Relaxed crystal structures

Mg2ZnTe3 (Cc), relaxed in HSEsol:
{"group": "Cc", "cell": {"a": 7.716, "b": 13.399, "c": 7.693, "beta": 109.19}, "sites": [["Mg", "4a", 0, 0.0841, 0], ["Mg", "4a", 0.0003, 0.2529, 0.5004], ["Zn", "4a", 0.0009, 0.4199, 0.0012], ["Te", "4a", 0.363, 0.4159, 0.1188], ["Te", "4a", 0.3796, 0.2421, 0.6197], ["Te", "4a", 0.3824, 0.0769, 0.1363]]}

CdInSbTe (R3m), relaxed in HSEsol:
{"group": "R3m", "cell": {"a": 4.573, "c": 22.513}, "sites": [["Cd", "3a", 0, 0, 0], ["In", "3a", 0, 0, 0.4963], ["Sb", "3a", 0, 0, 0.1232], ["Te", "3a", 0, 0, 0.6219]]}

Ag2CdSnTe4 (I-42m), relaxed in HSEsol:
{"group": "I-42m", "cell": {"a": 6.376, "c": 12.863}, "sites": [["Ag", "4d", 0, 0.5, 0.25], ["Cd", "2a", 0, 0, 0], ["Sn", "2b", 0, 0, 0.5], ["Te", "8i", 0.2453, 0.2453, 0.3719]]}

Ag2CdSnTe4 (I-4), relaxed in HSEsol:
{"group": "I-4", "cell": {"a": 6.424, "c": 12.684}, "sites": [["Ag", "2a", 0, 0, 0], ["Ag", "2c", 0, 0.5, 0.25], ["Cd", "2d", 0, 0.5, 0.75], ["Sn", "2b", 0, 0, 0.5], ["Te", "8g", 0.2478, 0.2547, 0.1244]]}

Ag2HgSiTe4 (I-42m), relaxed in HSEsol:
{"group": "I-42m", "cell": {"a": 6.222, "c": 12.566}, "sites": [["Ag", "4d", 0, 0.5, 0.25], ["Hg", "2a", 0, 0, 0], ["Si", "2b", 0, 0, 0.5], ["Te", "8i", 0.2279, 0.2279, 0.3787]]}

Ag2BeSiTe4 (I-4), relaxed in HSEsol:
{"group": "I-4", "cell": {"a": 6.185, "c": 11.356}, "sites": [["Ag", "2a", 0, 0, 0], ["Ag", "2c", 0, 0.5, 0.25], ["Be", "2b", 0, 0, 0.5], ["Si", "2d", 0, 0.5, 0.75], ["Te", "8g", 0.2114, 0.2456, 0.6208]]}

Ag2HgSiTe4 (I-4), relaxed in HSEsol:
{"group": "I-4", "cell": {"a": 6.318, "c": 12.213}, "sites": [["Ag", "2a", 0, 0, 0], ["Ag", "2c", 0, 0.5, 0.25], ["Hg", "2d", 0, 0.5, 0.75], ["Si", "2b", 0, 0, 0.5], ["Te", "8g", 0.2641, 0.272, 0.117]]}

Ag2BeSiTe4 (I-42m), relaxed in HSEsol:
{"group": "I-42m", "cell": {"a": 5.811, "c": 12.924}, "sites": [["Ag", "4d", 0, 0.5, 0.25], ["Be", "2a", 0, 0, 0], ["Si", "2b", 0, 0, 0.5], ["Te", "8i", 0.246, 0.246, 0.1109]]}
